Relaxed structures: P63/mmc Na3P(10-10) on P42/mnm SnO2(101)

2 cells of Na3P(10-10) on 3 of SnO2(101), with [1-210] along [010]; the film is strained by −1.6% and −3.0% in the plane and +1.4% along its normal. The learned potential PET-MAD placed the film on the substrate, for up to three pairs of terminations. DFT then relaxed up to 6 Å on each side of the interface, with the rest of the substrate held and the rest of the film rigid, and the same atoms of each slab alone.

The interface (72 Na, 84 O, 24 P and 42 Sn atoms), relaxed in r2SCAN+rVV10:
222
Lattice="4.7519 0 0 0 17.195 0 0 0 57.6" pbc="T T F"
O 0.876 0.989 6.811
O 1.494 3.852 6.81
O 0.876 6.72 6.811
O 1.494 9.583 6.81
O 0.876 12.452 6.811
O 1.494 15.315 6.81
Sn 2.195 2.227 7.683
Sn 0.182 5.092 7.684
Sn 2.195 7.959 7.683
Sn 0.182 10.824 7.684
Sn 2.195 13.69 7.683
Sn 0.182 16.555 7.684
O 3.286 0.513 8.382
O 3.84 3.379 8.384
O 3.286 6.245 8.382
O 3.84 9.11 8.384
O 3.286 11.977 8.382
O 3.84 14.842 8.384
O 1.455 2.027 9.565
O 0.92 4.892 9.566
O 1.455 7.759 9.565
O 0.92 10.623 9.566
O 1.455 13.49 9.565
O 0.92 16.355 9.566
Sn 2.407 0.357 10.29
Sn 4.72 3.222 10.291
Sn 2.407 6.088 10.29
Sn 4.72 8.953 10.291
Sn 2.407 11.82 10.29
Sn 4.72 14.685 10.291
O 3.825 1.568 11.111
O 3.3 4.433 11.11
O 3.825 7.3 11.111
O 3.3 10.165 11.11
O 3.825 13.031 11.111
O 3.3 15.896 11.11
O 1.452 0.232 12.139
O 0.923 3.098 12.139
O 1.452 5.964 12.139
O 0.923 8.829 12.139
O 1.452 11.695 12.139
O 0.923 14.561 12.139
Sn 0 1.436 12.951
Sn 2.376 4.302 12.951
Sn 0 7.168 12.951
Sn 2.376 10.034 12.951
Sn 0 12.899 12.951
Sn 2.376 15.765 12.951
O 3.3 2.64 13.763
O 3.828 5.506 13.763
O 3.3 8.372 13.763
O 3.828 11.238 13.763
O 3.3 14.104 13.763
O 3.828 16.97 13.763
O 0.923 1.306 14.796
O 1.452 4.172 14.796
O 0.923 7.037 14.796
O 1.452 9.903 14.796
O 0.923 12.769 14.796
O 1.452 15.635 14.796
Sn 2.376 2.51 15.608
Sn 0 5.376 15.608
Sn 2.376 8.242 15.608
Sn 0 11.107 15.608
Sn 2.376 13.973 15.608
Sn 0 16.839 15.608
O 3.3 0.848 16.42
O 3.828 3.714 16.42
O 3.3 6.58 16.42
O 3.828 9.446 16.42
O 3.3 12.312 16.42
O 3.828 15.178 16.42
O 1.452 2.38 17.453
O 0.923 5.246 17.453
O 1.452 8.111 17.453
O 0.923 10.977 17.453
O 1.452 13.843 17.453
O 0.923 16.709 17.453
Sn 2.376 0.718 18.265
Sn 0 3.584 18.265
Sn 2.376 6.45 18.265
Sn 0 9.316 18.265
Sn 2.376 12.181 18.265
Sn 0 15.047 18.265
O 3.828 1.922 19.077
O 3.3 4.788 19.077
O 3.828 7.654 19.077
O 3.3 10.52 19.077
O 3.828 13.386 19.077
O 3.3 16.251 19.077
O 1.475 0.565 20.119
O 0.939 3.477 20.107
O 1.469 6.333 20.135
O 0.901 9.162 20.119
O 1.437 12.075 20.107
O 0.907 14.931 20.135
Sn 0.052 1.793 20.86
Sn 4.745 7.472 20.934
Sn 2.324 10.391 20.859
Sn 2.383 16.07 20.935
Sn 2.377 4.692 20.952
Sn 4.75 13.29 20.953
O 3.827 0.142 21.634
O 3.296 2.96 21.584
O 3.3 8.739 21.632
O 3.831 11.558 21.585
O 3.811 5.871 21.844
O 3.316 14.468 21.843
O 0.89 1.639 22.787
O 1.441 4.486 22.826
O 1.484 10.237 22.785
O 0.934 13.084 22.828
O 0.833 7.44 22.858
O 1.542 16.037 22.858
Sn 2.497 2.725 23.39
Sn 2.485 8.513 23.437
Sn 4.63 11.322 23.39
Sn 4.643 17.11 23.44
Sn 4.698 5.689 23.805
Sn 2.433 14.288 23.805
O 3.738 3.927 24.339
O 3.386 12.522 24.34
O 3.345 1.192 24.387
O 3.779 9.789 24.384
O 3.152 7.031 24.529
O 3.977 15.628 24.53
Na 2.49 5.13 25.593
Na 4.65 13.724 25.579
Na 4.685 8.439 25.855
Na 2.459 17.048 25.886
Na 4.365 2.572 26.06
Na 2.773 11.165 26.076
P 0.202 5.723 26.57
P 2.185 14.313 26.571
Na 2.372 7.432 27.214
Na 0.013 15.996 27.225
P 1.151 1.21 27.988
P 1.16 9.817 27.98
Na 1.444 3.929 28.33
Na 0.886 12.538 28.322
Na 3.522 1.279 29.296
Na 3.859 5.657 29.345
Na 3.543 9.893 29.297
Na 3.216 14.263 29.35
Na 1.194 8.132 30.568
Na 1.122 16.731 30.58
P 1.371 5.301 30.899
P 0.948 13.899 30.899
Na 1.153 2.432 30.951
Na 1.159 11.03 30.951
P 3.533 1.034 32.204
P 3.533 9.632 32.204
Na 3.532 3.876 32.253
Na 3.536 6.791 32.253
Na 3.532 12.473 32.253
Na 3.536 15.389 32.253
Na 1.157 1.037 33.667
Na 1.158 5.335 33.713
Na 1.157 9.634 33.667
Na 1.158 13.932 33.713
Na 3.534 2.49 35.127
Na 3.533 8.177 35.126
Na 3.534 11.087 35.127
Na 3.533 16.774 35.126
P 3.534 5.333 35.175
P 3.534 13.93 35.175
P 1.157 1.034 36.507
P 1.157 9.632 36.507
Na 1.156 3.876 36.556
Na 1.16 6.791 36.556
Na 1.156 12.473 36.556
Na 1.16 15.389 36.556
Na 3.533 1.037 37.969
Na 3.534 5.335 38.015
Na 3.533 9.634 37.969
Na 3.534 13.932 38.015
Na 1.158 2.49 39.43
Na 1.157 8.177 39.429
Na 1.158 11.087 39.43
Na 1.157 16.774 39.429
P 1.158 5.333 39.478
P 1.158 13.93 39.478
P 3.533 1.034 40.81
P 3.533 9.632 40.81
Na 3.532 3.876 40.858
Na 3.536 6.791 40.858
Na 3.532 12.473 40.858
Na 3.536 15.389 40.858
Na 1.157 1.037 42.272
Na 1.158 5.335 42.318
Na 1.157 9.634 42.272
Na 1.158 13.932 42.318
Na 3.534 2.49 43.732
Na 3.533 8.177 43.731
Na 3.534 11.087 43.732
Na 3.533 16.774 43.731
P 3.534 5.333 43.781
P 3.534 13.93 43.781
P 1.157 1.034 45.112
P 1.157 9.632 45.112
Na 1.156 3.876 45.161
Na 1.16 6.791 45.161
Na 1.156 12.473 45.161
Na 1.16 15.389 45.161
Na 3.531 1.028 46.525
Na 3.531 9.626 46.525
Na 3.535 5.329 46.681
Na 3.535 13.927 46.681
Na 1.153 2.49 48.001
Na 1.157 8.177 48
Na 1.153 11.088 48.001
Na 1.157 16.774 48
P 1.158 5.334 48.219
P 1.158 13.932 48.219
P 3.533 1.035 49.328
P 3.533 9.633 49.328
Na 3.529 3.841 49.475
Na 3.537 6.826 49.479
Na 3.529 12.439 49.475
Na 3.537 15.424 49.479
Na 1.157 1.04 50.834
Na 1.157 9.638 50.834

The strained slab of P63/mmc Na3P(10-10) alone (72 Na and 24 P atoms), relaxed in r2SCAN+rVV10:
96
Lattice="4.7519 0 0 0 17.195 0 0 0 40.32" pbc="T T F"
Na 1.151 5.328 7.334
Na 1.151 13.926 7.334
Na 3.53 2.52 8.678
Na 3.526 8.128 8.678
Na 3.53 11.117 8.678
Na 3.526 16.726 8.678
P 3.526 5.324 8.841
P 3.526 13.922 8.841
P 1.154 1.026 9.932
P 1.154 9.624 9.932
Na 1.151 3.868 10.164
Na 1.152 6.78 10.164
Na 1.151 12.466 10.164
Na 1.152 15.377 10.164
Na 3.531 1.02 11.466
Na 3.531 9.618 11.466
Na 3.527 5.322 11.642
Na 3.527 13.92 11.642
Na 1.154 2.475 12.995
Na 1.153 8.176 12.997
Na 1.154 11.072 12.995
Na 1.153 16.774 12.997
P 1.151 5.327 13.072
P 1.151 13.925 13.072
P 3.529 1.027 14.356
Na 3.527 3.868 14.405
Na 3.531 6.784 14.405
P 3.529 9.624 14.356
Na 3.527 12.466 14.405
Na 3.531 15.381 14.405
Na 1.153 1.029 15.818
Na 1.153 9.627 15.818
Na 1.153 5.327 15.864
Na 1.153 13.925 15.864
Na 3.529 2.482 17.279
P 3.529 5.325 17.327
Na 3.528 8.169 17.277
Na 3.529 11.08 17.279
P 3.529 13.923 17.327
Na 3.528 16.767 17.277
P 1.153 1.027 18.659
Na 1.151 3.868 18.707
Na 1.155 6.784 18.707
P 1.153 9.624 18.659
Na 1.151 12.466 18.707
Na 1.155 15.381 18.707
Na 3.529 1.029 20.121
Na 3.529 9.627 20.121
Na 3.529 5.327 20.167
Na 3.529 13.925 20.167
Na 1.153 2.482 21.581
P 1.153 5.325 21.63
Na 1.152 8.169 21.58
Na 1.153 11.08 21.581
P 1.153 13.923 21.63
Na 1.152 16.767 21.58
P 3.529 1.027 22.961
Na 3.527 3.868 23.01
Na 3.531 6.784 23.01
P 3.529 9.624 22.961
Na 3.527 12.466 23.01
Na 3.531 15.381 23.01
Na 1.153 1.029 24.424
Na 1.153 9.627 24.424
Na 1.153 5.327 24.47
Na 1.153 13.925 24.47
Na 3.529 2.482 25.884
P 3.529 5.325 25.932
Na 3.528 8.169 25.883
Na 3.529 11.08 25.884
P 3.529 13.923 25.932
Na 3.528 16.767 25.883
P 1.153 1.027 27.264
Na 1.151 3.868 27.313
Na 1.155 6.784 27.313
P 1.153 9.624 27.264
Na 1.151 12.466 27.313
Na 1.155 15.381 27.313
Na 3.526 1.021 28.677
Na 3.526 9.618 28.677
Na 3.53 5.322 28.832
Na 3.53 13.919 28.832
Na 1.148 2.483 30.152
Na 1.152 8.169 30.151
Na 1.148 11.08 30.152
Na 1.152 16.767 30.151
P 1.153 5.327 30.37
P 1.153 13.924 30.37
P 3.528 1.028 31.479
P 3.528 9.625 31.479
Na 3.524 3.834 31.627
Na 3.532 6.819 31.631
Na 3.524 12.431 31.627
Na 3.532 15.416 31.631
Na 1.152 1.033 32.986
Na 1.152 9.63 32.986
